Relaxed structures from a DFT study of Si on S's site in free-standing monolayer 2H-MoS2

They can include metastable forms and reference structures, such as a clean host or a free molecule. Learned potentials proposed many of the starting structures, and made any amorphous part.

A slab (Mo36S71Si, charge +1, net moment 1 μB), relaxed in r2SCAN+rVV10:
108
Lattice="19.0338 0 0 -9.5169 16.4837 0 0 0 19" pbc="T T F"
S 0.001 1.835 7.628
S 3.197 1.828 7.636
S 15.838 1.828 7.636
S 6.355 1.831 7.696
S 9.517 1.832 7.708
S 12.679 1.831 7.696
S -1.594 4.599 7.663
S 1.596 4.599 7.663
S 4.764 4.591 7.706
S 7.934 4.586 7.716
S 11.101 4.586 7.715
S 14.271 4.591 7.705
S -3.18 7.323 7.725
S 0.001 7.322 7.727
S 3.182 7.323 7.725
S 6.349 7.334 7.729
S 9.517 7.335 7.731
S 12.685 7.334 7.728
S -4.765 10.073 7.735
S -1.589 10.065 7.729
S 1.59 10.065 7.73
S 4.766 10.073 7.735
S 7.935 10.078 7.738
S 11.099 10.078 7.738
S -6.358 12.821 7.728
S -3.176 12.812 7.722
S 0.001 12.81 7.722
S 3.177 12.811 7.722
S 6.359 12.821 7.729
S 9.517 12.822 7.734
S -7.964 15.563 7.682
S -4.759 15.557 7.7
S -1.584 15.56 7.708
S 1.586 15.56 7.708
S 4.761 15.557 7.7
S 7.965 15.563 7.682
Mo 3.149 0.017 9.227
Mo 15.886 0.017 9.227
Mo 0.001 0.061 9.213
Mo 1.589 2.728 9.156
Mo 4.753 2.744 9.239
Mo 14.282 2.744 9.238
Mo 17.446 2.729 9.156
Mo 0 5.459 9.246
Mo 6.341 0.002 9.254
Mo 9.518 -0.001 9.263
Mo 12.694 0.002 9.255
Mo 7.93 2.748 9.264
Mo 11.105 2.748 9.264
Mo 3.169 5.479 9.262
Mo 6.347 5.495 9.275
Mo 9.517 5.496 9.278
Mo 12.688 5.495 9.274
Mo 15.866 5.479 9.262
Mo -1.589 8.228 9.282
Mo 1.59 8.228 9.282
Mo 4.762 8.238 9.289
Mo 7.932 8.245 9.291
Mo 11.102 8.245 9.291
Mo 14.273 8.238 9.289
Mo -6.349 10.995 9.292
Mo -3.174 10.985 9.285
Mo 0.001 10.98 9.283
Mo 3.175 10.985 9.286
Mo 6.35 10.994 9.292
Mo 9.517 10.996 9.297
Mo -4.765 13.739 9.272
Mo -1.588 13.734 9.272
Mo 1.589 13.734 9.272
Mo 4.766 13.739 9.272
Mo -7.941 13.756 9.283
Mo 7.942 13.756 9.283
S 3.126 1.832 10.772
S 6.331 1.831 10.809
S 9.517 1.829 10.82
S 12.704 1.831 10.809
S 15.909 1.832 10.771
S -1.551 4.498 10.827
S 1.551 4.497 10.827
S 4.758 4.561 10.813
S 7.931 4.572 10.829
S 11.104 4.572 10.829
S 14.277 4.561 10.812
S -3.17 7.304 10.833
S 0 7.291 10.822
S 3.171 7.303 10.833
S 6.346 7.319 10.843
S 9.518 7.322 10.844
S 12.689 7.319 10.843
S -4.759 10.073 10.845
S -1.586 10.063 10.839
S 1.587 10.063 10.839
S 4.76 10.073 10.845
S -6.349 12.84 10.838
S -3.176 12.827 10.832
S 0 12.822 10.83
S 3.177 12.827 10.832
S 6.35 12.84 10.838
S 9.518 12.839 10.846
S -7.96 15.649 10.791
S -4.782 15.586 10.802
S -1.592 15.573 10.818
S 1.593 15.573 10.818
S 4.783 15.587 10.802
S 7.962 15.649 10.79
S 7.931 10.077 10.852
S 11.104 10.077 10.851
Si -0.001 2.63 11.372

A slab (Mo36S71Si, charge +1, net moment 3 μB), relaxed in r2SCAN+rVV10:
108
Lattice="19.0338 0 0 -9.5169 16.4837 0 0 0 19" pbc="T T F"
S 0 1.831 7.872
S 3.191 1.831 7.866
S 6.352 1.832 7.899
S 9.518 1.833 7.904
S 12.683 1.833 7.899
S 15.844 1.831 7.867
S -1.594 4.594 7.867
S 1.595 4.595 7.865
S 4.766 4.582 7.898
S 7.935 4.58 7.902
S 11.101 4.58 7.903
S 14.269 4.582 7.899
S -3.177 7.331 7.899
S 0 7.33 7.899
S 3.178 7.331 7.897
S 6.348 7.327 7.901
S 9.518 7.326 7.904
S 12.687 7.327 7.903
S -4.76 10.072 7.905
S -1.587 10.074 7.901
S 1.587 10.074 7.9
S 4.76 10.072 7.902
S 7.931 10.07 7.901
S 11.104 10.07 7.903
S -6.342 12.813 7.899
S -3.172 12.819 7.902
S -0.001 12.82 7.904
S 3.171 12.819 7.9
S 6.342 12.813 7.897
S 9.517 12.812 7.898
S -7.922 15.551 7.866
S -4.755 15.566 7.901
S -1.585 15.568 7.902
S 1.584 15.568 7.901
S 4.754 15.565 7.899
S 7.92 15.552 7.865
Mo 3.159 0.008 9.439
Mo 15.874 0.005 9.438
Mo 4.759 2.747 9.449
Mo 14.276 2.747 9.45
Mo 1.593 2.752 9.408
Mo 17.442 2.75 9.41
Mo 0.001 5.481 9.438
Mo 3.173 5.495 9.448
Mo -7.931 13.736 9.449
Mo 7.93 13.735 9.448
Mo 9.516 16.474 9.408
Mo 6.346 0.003 9.457
Mo 9.517 0 9.46
Mo 12.688 0.002 9.456
Mo 7.932 2.749 9.46
Mo 11.104 2.749 9.46
Mo -3.172 5.494 9.45
Mo 6.349 5.496 9.457
Mo 9.518 5.495 9.461
Mo 12.686 5.496 9.459
Mo -1.589 8.242 9.456
Mo 1.59 8.242 9.455
Mo 4.761 8.241 9.459
Mo 7.932 8.241 9.46
Mo 11.103 8.241 9.461
Mo 14.274 8.241 9.461
Mo -3.172 10.989 9.46
Mo 0 10.987 9.459
Mo 3.173 10.989 9.458
Mo 6.346 10.987 9.459
Mo 9.517 10.985 9.458
Mo 12.688 10.988 9.461
Mo -4.76 13.733 9.457
Mo -1.588 13.737 9.46
Mo 1.588 13.737 9.459
Mo 4.76 13.733 9.455
S 3.157 1.83 10.996
S 6.342 1.832 11.013
S 9.518 1.832 11.017
S 12.692 1.831 11.013
S 15.879 1.828 10.996
S -1.575 4.566 10.996
S 1.578 4.567 10.995
S 4.759 4.579 11.006
S 7.931 4.58 11.017
S 11.103 4.579 11.018
S 14.275 4.579 11.008
S -3.171 7.323 11.013
S 0.001 7.314 11.002
S 3.172 7.323 11.011
S 6.346 7.325 11.016
S 9.517 7.326 11.018
S 12.689 7.325 11.018
S -4.759 10.073 11.017
S -1.585 10.071 11.016
S 1.586 10.071 11.015
S 4.759 10.073 11.015
S 7.931 10.073 11.016
S 11.102 10.073 11.018
S -6.347 12.823 11.013
S -3.174 12.822 11.016
S 0 12.82 11.015
S 3.174 12.821 11.015
S 6.346 12.822 11.011
S 9.516 12.82 11.007
S -7.938 15.583 10.996
S -4.77 15.575 11.003
S -1.588 15.569 11.016
S 1.588 15.568 11.015
S 4.769 15.573 11.002
S 7.936 15.58 10.995
Si 0.008 1.827 11.135

A slab (Mo36S71Si, charge +1, net moment 1 μB), relaxed in r2SCAN+rVV10:
108
Lattice="19.0338 0 0 -9.5169 16.4837 0 0 0 19" pbc="T T F"
S 0 1.841 7.95
S 3.213 1.815 7.893
S 6.359 1.828 7.92
S 9.517 1.829 7.92
S 12.676 1.828 7.921
S 15.822 1.815 7.893
S -1.582 4.587 7.94
S 1.583 4.587 7.94
S 4.765 4.588 7.928
S 7.936 4.584 7.924
S 11.099 4.584 7.924
S 14.27 4.588 7.928
S -3.175 7.328 7.943
S 3.176 7.328 7.943
S 6.345 7.333 7.935
S 9.517 7.336 7.933
S 12.689 7.333 7.935
S -4.76 10.075 7.941
S -1.585 10.067 7.944
S 1.586 10.067 7.944
S 4.761 10.075 7.941
S 7.933 10.077 7.939
S 11.101 10.077 7.939
S -6.343 12.815 7.935
S -3.172 12.811 7.934
S 0.001 12.812 7.935
S 3.173 12.811 7.934
S 6.344 12.815 7.936
S 9.517 12.823 7.942
S -7.924 15.555 7.906
S -4.751 15.558 7.927
S -1.581 15.557 7.922
S 1.582 15.557 7.923
S 4.752 15.558 7.927
S 7.925 15.555 7.907
S 0.001 7.325 7.955
Mo 9.518 16.475 9.444
Mo 3.177 0.013 9.471
Mo 15.858 0.013 9.472
Mo 1.657 2.715 9.474
Mo 4.774 2.749 9.473
Mo 7.936 2.747 9.477
Mo 11.099 2.747 9.477
Mo 14.261 2.749 9.473
Mo 17.377 2.716 9.474
Mo 0.001 5.499 9.506
Mo 3.177 5.493 9.493
Mo 6.354 5.495 9.485
Mo 9.517 5.501 9.483
Mo 12.681 5.495 9.485
Mo 15.858 5.493 9.493
Mo -4.761 8.247 9.497
Mo -1.592 8.237 9.503
Mo 1.593 8.237 9.504
Mo 4.762 8.247 9.497
Mo 7.931 8.244 9.493
Mo 11.104 8.244 9.493
Mo -3.17 10.985 9.497
Mo 0.001 10.988 9.498
Mo 3.171 10.985 9.497
Mo 6.349 10.99 9.497
Mo 9.517 10.993 9.496
Mo 12.686 10.99 9.497
Mo -7.923 13.741 9.49
Mo -4.757 13.733 9.488
Mo -1.587 13.731 9.487
Mo 1.588 13.731 9.488
Mo 4.758 13.733 9.489
Mo 7.924 13.741 9.49
Mo -3.159 16.478 9.478
Mo 0.001 16.481 9.479
Mo 3.16 16.478 9.478
S 3.212 1.816 11.048
S 6.357 1.827 11.03
S 9.517 1.83 11.034
S 12.678 1.828 11.03
S 15.823 1.816 11.048
S -1.594 4.559 11.044
S 1.595 4.558 11.044
S 4.773 4.576 11.038
S 7.937 4.576 11.039
S 11.097 4.576 11.039
S 14.262 4.576 11.038
S 6.349 7.324 11.048
S 9.517 7.327 11.046
S 12.686 7.324 11.048
S -3.171 12.821 11.048
S 0 12.823 11.047
S 3.172 12.821 11.048
S 9.518 12.829 11.047
S -7.932 15.597 11.028
S -4.756 15.572 11.031
S -1.582 15.566 11.039
S 1.583 15.566 11.039
S 4.757 15.572 11.032
S 7.934 15.597 11.028
Si 0 1.927 11.107
S -3.18 7.322 11.055
S 0.001 7.328 11.059
S 3.181 7.322 11.055
S -4.76 10.076 11.054
S -1.586 10.073 11.056
S 1.587 10.073 11.056
S 4.762 10.076 11.054
S 7.934 10.074 11.053
S 11.101 10.075 11.053
S -6.341 12.825 11.05
S 6.343 12.825 11.05

A slab (Mo36S71Si, charge +2), relaxed in HSE06:
108
Lattice="18.902 0 0 -9.451 16.3696 0 0 0 19" pbc="T T F"
S -0.01 1.813 7.479
S 3.174 1.814 7.511
S 15.764 1.853 7.528
S -1.604 4.531 7.526
S 1.583 4.57 7.511
S -7.904 15.443 7.526
S 7.912 15.453 7.529
S 6.297 1.833 7.577
S 9.451 1.825 7.577
S 12.604 1.828 7.568
S 4.733 4.551 7.571
S 7.878 4.551 7.581
S 11.024 4.551 7.579
S 14.169 4.552 7.573
S -3.162 7.268 7.574
S -0.011 7.272 7.564
S 3.161 7.265 7.577
S 6.305 7.275 7.581
S 9.451 7.275 7.583
S 12.596 7.275 7.58
S -4.733 9.999 7.577
S -1.581 10.001 7.57
S 1.577 9.996 7.571
S 4.731 10 7.577
S 7.878 10 7.58
S 11.023 9.999 7.58
S -6.313 12.725 7.575
S -3.156 12.728 7.57
S -0.002 12.731 7.569
S 3.155 12.73 7.568
S 6.31 12.73 7.568
S 9.452 12.723 7.573
S -4.733 15.452 7.564
S -1.581 15.465 7.571
S 1.576 15.465 7.568
S 4.736 15.466 7.557
Mo 1.549 2.713 8.975
Mo 0.016 0.037 9.053
Mo 3.111 0.001 9.086
Mo 6.286 0.006 9.116
Mo 9.45 0.003 9.12
Mo 12.613 0.007 9.11
Mo 15.792 0.023 9.077
Mo -1.535 2.724 9.053
Mo 4.708 2.743 9.118
Mo 7.874 2.732 9.129
Mo 11.031 2.73 9.125
Mo 14.191 2.732 9.114
Mo -0.019 5.421 9.086
Mo 3.154 5.434 9.117
Mo 15.752 5.442 9.121
Mo 6.303 5.457 9.133
Mo 9.451 5.457 9.132
Mo 12.6 5.456 9.129
Mo -1.583 8.177 9.117
Mo 1.573 8.169 9.116
Mo 4.728 8.181 9.129
Mo 7.877 8.185 9.132
Mo 11.025 8.184 9.132
Mo 14.172 8.18 9.128
Mo -3.155 10.91 9.121
Mo -0.002 10.907 9.116
Mo 3.153 10.91 9.12
Mo 6.305 10.916 9.125
Mo 9.45 10.912 9.129
Mo 12.595 10.912 9.128
Mo -4.736 13.638 9.117
Mo -1.581 13.642 9.117
Mo 1.578 13.643 9.114
Mo 4.737 13.647 9.11
Mo 11.014 13.648 9.121
Mo 7.886 13.652 9.114
S 3.067 1.802 10.64
S 15.824 1.824 10.62
S -1.552 4.493 10.638
S 1.519 4.483 10.641
S -0.011 7.25 10.649
S -7.911 15.507 10.639
S -4.753 15.463 10.649
S 4.761 15.48 10.642
S 7.916 15.52 10.62
S 6.287 1.822 10.665
S 9.454 1.817 10.673
S 12.617 1.816 10.665
S 4.73 4.55 10.676
S 7.879 4.547 10.682
S 11.028 4.544 10.679
S 14.177 4.54 10.671
S -3.15 7.266 10.67
S 3.146 7.262 10.665
S 6.302 7.278 10.682
S 9.451 7.275 10.683
S 12.601 7.274 10.681
S -4.727 10.002 10.675
S -1.576 9.999 10.666
S 1.573 9.994 10.664
S 4.726 10.007 10.673
S 7.875 10.006 10.679
S 11.025 10.004 10.681
S -6.308 12.737 10.67
S -3.155 12.733 10.666
S 0 12.732 10.662
S 3.158 12.738 10.661
S 6.306 12.746 10.665
S 9.445 12.735 10.672
S -1.584 15.463 10.664
S 1.585 15.463 10.661
Si 0.956 2.37 11.521

A slab (Mo36S71Si, charge +2), relaxed in HSE06:
108
Lattice="18.902 0 0 -9.451 16.3696 0 0 0 19" pbc="T T F"
S 0 1.812 7.506
S 3.136 1.84 7.539
S 15.766 1.84 7.539
S -7.907 15.445 7.535
S 7.907 15.445 7.535
S 6.294 1.829 7.584
S 9.451 1.826 7.59
S 12.608 1.829 7.584
S -1.596 4.551 7.556
S 1.596 4.551 7.556
S 4.726 4.558 7.595
S 7.876 4.552 7.596
S 11.026 4.552 7.596
S 14.176 4.558 7.595
S -3.164 7.263 7.599
S 0 7.269 7.59
S 3.164 7.263 7.598
S 6.305 7.275 7.599
S 9.451 7.276 7.599
S 12.597 7.275 7.599
S -4.732 9.998 7.594
S -1.58 9.995 7.589
S 1.58 9.995 7.589
S 4.732 9.998 7.594
S 7.879 9.999 7.595
S 11.024 9.999 7.595
S -6.31 12.726 7.583
S -3.156 12.729 7.583
S 0 12.729 7.584
S 3.156 12.729 7.583
S 6.31 12.726 7.583
S 9.451 12.722 7.584
S -4.736 15.462 7.573
S -1.578 15.464 7.581
S 1.578 15.464 7.581
S 4.736 15.462 7.573
Mo 0 0.018 9.06
Mo 3.108 0.02 9.094
Mo 6.288 0.006 9.124
Mo 9.451 0.002 9.131
Mo 12.614 0.006 9.124
Mo 15.794 0.02 9.094
Mo -1.52 2.725 9.053
Mo 1.521 2.725 9.053
Mo 4.701 2.731 9.127
Mo 7.869 2.731 9.14
Mo 11.033 2.731 9.14
Mo 14.201 2.731 9.127
Mo 0 5.427 9.115
Mo 3.153 5.445 9.147
Mo 15.75 5.444 9.147
Mo 6.303 5.457 9.149
Mo 9.451 5.457 9.147
Mo 12.6 5.457 9.149
Mo -1.579 8.172 9.14
Mo 1.579 8.172 9.14
Mo 4.731 8.182 9.149
Mo 7.877 8.184 9.149
Mo 11.025 8.184 9.149
Mo 14.172 8.182 9.149
Mo -3.154 10.911 9.137
Mo 0 10.907 9.133
Mo 3.155 10.911 9.137
Mo 6.306 10.914 9.141
Mo 9.451 10.913 9.143
Mo 12.596 10.914 9.141
Mo -4.738 13.644 9.126
Mo -1.58 13.643 9.129
Mo 1.58 13.643 9.128
Mo 4.738 13.645 9.126
Mo 7.886 13.649 9.128
Mo 11.016 13.649 9.128
S 3.068 1.817 10.638
S 15.834 1.817 10.638
S -7.912 15.513 10.637
S 7.912 15.513 10.636
S 6.28 1.817 10.678
S 9.451 1.816 10.684
S 12.622 1.817 10.678
S -1.529 4.497 10.707
S 1.529 4.498 10.707
S 4.732 4.535 10.689
S 7.878 4.543 10.695
S 11.025 4.542 10.695
S 14.17 4.535 10.689
S -3.153 7.272 10.691
S 0 7.256 10.677
S 3.153 7.272 10.69
S 6.305 7.276 10.7
S 9.451 7.275 10.699
S 12.598 7.276 10.7
S -4.728 10.01 10.691
S -1.576 10 10.683
S 1.576 10 10.683
S 4.729 10.01 10.691
S 7.877 10.007 10.695
S 11.025 10.007 10.695
S -6.308 12.744 10.68
S -3.157 12.739 10.677
S 0 12.734 10.676
S 3.158 12.739 10.677
S 6.308 12.744 10.68
S 9.451 12.737 10.684
S -4.76 15.476 10.657
S -1.584 15.464 10.674
S 1.585 15.464 10.674
S 4.76 15.476 10.656
Si 0.001 2.886 11.494

A slab (Mo36S71Si, charge +2, net moment 2 μB), relaxed in HSE06:
108
Lattice="18.902 0 0 -9.451 16.3696 0 0 0 19" pbc="T T F"
S 3.17 1.816 7.738
S 15.733 1.817 7.74
S 0 1.821 7.788
S 6.309 1.819 7.78
S 9.451 1.819 7.785
S 12.593 1.819 7.781
S -1.575 4.579 7.798
S 1.576 4.579 7.797
S 4.727 4.566 7.797
S 7.879 4.557 7.793
S 11.024 4.557 7.794
S 14.176 4.566 7.799
S -3.161 7.267 7.825
S 0 7.258 7.842
S 3.161 7.268 7.824
S 6.305 7.287 7.811
S 9.451 7.287 7.808
S 12.598 7.287 7.812
S -4.733 10.002 7.821
S -1.579 9.988 7.823
S 1.578 9.988 7.822
S 4.733 10.003 7.82
S 7.88 10.01 7.819
S 11.022 10.01 7.82
S -6.316 12.731 7.816
S -3.157 12.72 7.807
S 0 12.717 7.806
S 3.156 12.721 7.807
S 6.315 12.731 7.816
S 9.451 12.734 7.825
S -7.914 15.452 7.788
S -4.735 15.451 7.792
S -1.576 15.451 7.789
S 1.577 15.451 7.789
S 4.735 15.452 7.793
S 7.914 15.452 7.789
Mo 0.001 0.021 9.331
Mo 3.127 0.018 9.324
Mo 6.297 0.002 9.332
Mo 12.605 0.002 9.333
Mo 15.776 0.018 9.325
Mo 1.617 2.725 9.281
Mo 4.725 2.729 9.323
Mo 7.877 2.73 9.334
Mo 11.025 2.73 9.335
Mo 14.177 2.728 9.325
Mo 17.287 2.725 9.282
Mo 9.451 5.46 9.347
Mo -1.578 13.638 9.347
Mo 1.578 13.638 9.347
Mo 0 16.368 9.335
Mo 0 5.437 9.387
Mo 3.161 5.448 9.362
Mo 15.742 5.447 9.364
Mo 6.308 5.46 9.351
Mo 12.594 5.46 9.352
Mo -1.58 8.17 9.379
Mo 1.58 8.17 9.378
Mo 4.733 8.184 9.371
Mo 7.879 8.189 9.364
Mo 11.023 8.189 9.365
Mo 14.169 8.184 9.372
Mo -3.155 10.908 9.366
Mo 0 10.903 9.365
Mo 3.155 10.908 9.365
Mo 6.307 10.917 9.369
Mo 9.451 10.917 9.374
Mo 12.595 10.917 9.37
Mo -4.733 13.641 9.352
Mo 4.733 13.641 9.352
Mo -7.882 13.652 9.372
Mo 7.882 13.652 9.372
S 3.142 1.816 10.869
S 6.299 1.819 10.878
S 9.451 1.817 10.882
S 12.603 1.819 10.879
S 15.761 1.816 10.87
S 4.748 4.532 10.891
S 7.882 4.541 10.893
S 11.02 4.541 10.894
S 14.155 4.532 10.893
S -3.164 7.267 10.919
S 0 7.271 10.928
S 3.165 7.267 10.918
S 6.311 7.271 10.912
S 9.451 7.271 10.909
S 12.591 7.271 10.914
S -4.731 10.007 10.918
S -1.578 10.002 10.917
S 1.578 10.001 10.917
S 4.731 10.007 10.917
S 7.877 10.004 10.92
S 11.025 10.004 10.92
S -6.299 12.742 10.913
S -3.152 12.738 10.903
S 0 12.735 10.9
S 3.152 12.738 10.903
S 6.299 12.742 10.913
S 9.451 12.737 10.923
S -7.892 15.511 10.884
S -4.74 15.474 10.878
S -1.579 15.465 10.885
S 1.578 15.465 10.885
S 4.74 15.474 10.879
S 7.894 15.511 10.884
S -1.571 4.524 10.995
S 1.574 4.525 10.994
Si 0.005 2.869 11.262

A slab (Mo36S71Si, charge +1, net moment 1 μB), relaxed in HSE06:
108
Lattice="18.902 0 0 -9.451 16.3696 0 0 0 19" pbc="T T F"
S 3.196 1.814 7.938
S 15.711 1.812 7.948
S 7.878 4.546 7.949
S 11.021 4.546 7.949
S -1.591 4.608 7.925
S 1.595 4.594 7.931
S -3.158 7.296 7.947
S 3.158 7.294 7.949
S 6.303 7.276 7.948
S 9.448 7.272 7.946
S 12.596 7.279 7.945
S -4.722 10.005 7.946
S -1.573 10.01 7.949
S 4.723 10.004 7.949
S 7.873 9.997 7.947
S 11.028 9.995 7.945
S -6.287 12.715 7.948
S -3.144 12.732 7.95
S -7.831 15.416 7.928
S 7.845 15.426 7.945
S 6.32 1.815 7.95
S 9.45 1.815 7.951
S 12.584 1.817 7.952
S 4.735 4.551 7.958
S 14.162 4.554 7.954
S 0.002 7.28 7.96
S 1.577 10.008 7.952
S 0.002 12.733 7.953
S 3.149 12.733 7.954
S 6.291 12.716 7.951
S 9.451 12.713 7.952
S -4.72 15.459 7.961
S -1.571 15.46 7.954
S 1.576 15.459 7.956
S 4.72 15.456 7.962
S -0.004 1.814 8.112
Mo 6.31 0.001 9.505
Mo 9.453 -0.001 9.504
Mo 12.596 0.003 9.507
Mo 4.756 2.721 9.502
Mo 7.884 2.728 9.502
Mo 11.016 2.727 9.502
Mo 14.147 2.728 9.503
Mo 1.702 2.811 9.492
Mo 17.204 2.838 9.498
Mo -3.166 5.484 9.497
Mo -0.003 5.455 9.505
Mo 3.16 5.486 9.5
Mo 6.309 5.461 9.499
Mo 9.45 5.457 9.497
Mo 12.591 5.464 9.497
Mo -4.731 8.192 9.497
Mo -1.579 8.197 9.5
Mo 1.582 8.194 9.502
Mo 4.73 8.191 9.5
Mo 7.877 8.182 9.496
Mo 11.022 8.181 9.495
Mo -6.297 10.903 9.497
Mo -3.149 10.914 9.499
Mo 0.002 10.915 9.501
Mo 3.151 10.915 9.502
Mo 6.296 10.903 9.5
Mo 9.453 10.898 9.496
Mo -4.718 13.632 9.501
Mo -1.572 13.641 9.502
Mo 1.574 13.641 9.504
Mo 4.725 13.634 9.506
Mo 7.863 13.613 9.501
Mo 11.041 13.612 9.497
Mo 9.476 16.204 9.499
Mo -6.301 16.362 9.509
Mo 6.286 16.357 9.515
Si -0.019 1.796 10.781
S 7.88 4.55 11.049
S 4.741 4.556 11.045
S 11.02 4.55 11.048
S 14.157 4.561 11.046
S -3.16 7.297 11.049
S 0 7.284 11.045
S 6.306 7.277 11.048
S 9.45 7.273 11.046
S 12.595 7.281 11.046
S -4.724 10.003 11.048
S 7.876 9.995 11.046
S 11.028 9.993 11.046
S -6.288 12.712 11.049
S 9.453 12.704 11.045
S -4.717 15.453 11.049
S 3.191 1.822 11.062
S 6.322 1.817 11.057
S 9.45 1.817 11.054
S 12.581 1.822 11.057
S 15.708 1.825 11.062
S -1.6 4.603 11.074
S 1.599 4.587 11.065
S 3.159 7.296 11.054
S -1.574 10.01 11.051
S 1.576 10.009 11.052
S 4.725 10.003 11.052
S -3.144 12.729 11.051
S 0 12.731 11.052
S 3.148 12.73 11.054
S 6.294 12.711 11.055
S -7.841 15.407 11.075
S 7.856 15.414 11.066
S -1.571 15.458 11.053
S 1.573 15.458 11.054
S 4.713 15.451 11.058

A slab (Mo36S71Si, charge +1, net moment 3 μB), relaxed in HSE06:
108
Lattice="18.902 0 0 -9.451 16.3696 0 0 0 19" pbc="T T F"
S 0 1.819 7.856
S 3.169 1.821 7.857
S 6.307 1.821 7.892
S 9.451 1.821 7.897
S 12.596 1.821 7.891
S 15.735 1.82 7.857
S 7.879 4.549 7.896
S 11.024 4.549 7.896
S -1.585 4.561 7.857
S 1.586 4.562 7.857
S 4.732 4.55 7.893
S 14.171 4.551 7.892
S -3.155 7.279 7.891
S 0 7.278 7.891
S 3.156 7.279 7.891
S 6.304 7.276 7.896
S 9.451 7.275 7.898
S 12.599 7.276 7.896
S -4.727 10.002 7.897
S -1.576 10.004 7.893
S 1.577 10.004 7.892
S 4.728 10.002 7.896
S 7.877 10 7.896
S 11.026 10.001 7.896
S -6.299 12.725 7.892
S -3.151 12.73 7.893
S 0 12.732 7.895
S 3.151 12.73 7.892
S 6.3 12.725 7.891
S 9.452 12.725 7.893
S -7.868 15.443 7.858
S 7.869 15.444 7.857
S -4.724 15.459 7.893
S -1.574 15.461 7.893
S 1.574 15.461 7.892
S 4.724 15.459 7.891
Mo 3.135 0.009 9.423
Mo 6.301 0.003 9.441
Mo 9.451 0 9.443
Mo 12.601 0.003 9.438
Mo 15.767 0.008 9.421
Mo 1.58 2.731 9.388
Mo 4.725 2.727 9.435
Mo 7.876 2.73 9.445
Mo 11.027 2.73 9.444
Mo 14.178 2.727 9.434
Mo 17.322 2.731 9.389
Mo 0 5.439 9.421
Mo -3.149 5.456 9.434
Mo 3.149 5.456 9.434
Mo 6.304 5.458 9.444
Mo 9.451 5.457 9.446
Mo 12.599 5.458 9.443
Mo -1.578 8.183 9.439
Mo 1.578 8.183 9.439
Mo 4.727 8.183 9.444
Mo 7.876 8.184 9.446
Mo 11.026 8.184 9.446
Mo 14.175 8.183 9.444
Mo -3.151 10.912 9.443
Mo 0 10.911 9.441
Mo 3.151 10.913 9.442
Mo 6.303 10.912 9.444
Mo 9.451 10.91 9.444
Mo 12.6 10.912 9.445
Mo -7.875 13.642 9.435
Mo -4.728 13.639 9.441
Mo -1.577 13.642 9.442
Mo 1.577 13.642 9.441
Mo 4.728 13.639 9.438
Mo 7.876 13.642 9.434
Mo 9.451 16.364 9.388
S 3.132 1.816 10.974
S 6.298 1.819 10.99
S 9.452 1.819 10.992
S 12.605 1.819 10.988
S 15.77 1.815 10.972
S -1.563 4.532 10.972
S 1.564 4.533 10.973
S 4.725 4.547 10.985
S 7.876 4.548 10.995
S 11.027 4.547 10.994
S 14.177 4.547 10.985
S -3.148 7.272 10.989
S 0 7.262 10.976
S 3.149 7.273 10.988
S 6.301 7.275 10.994
S 9.451 7.275 10.995
S 12.601 7.275 10.994
S -4.725 10.003 10.992
S -1.574 10.001 10.99
S 1.575 10.001 10.989
S 4.726 10.003 10.992
S 7.876 10.003 10.994
S 11.026 10.003 10.995
S -6.302 12.734 10.99
S -3.152 12.733 10.99
S 0.001 12.732 10.988
S 3.153 12.733 10.989
S 6.302 12.734 10.989
S 9.451 12.732 10.985
S -7.883 15.478 10.974
S -4.738 15.467 10.978
S -1.577 15.461 10.99
S 1.578 15.461 10.989
S 4.738 15.467 10.976
S 7.882 15.477 10.972
Si 0.003 1.818 11.144
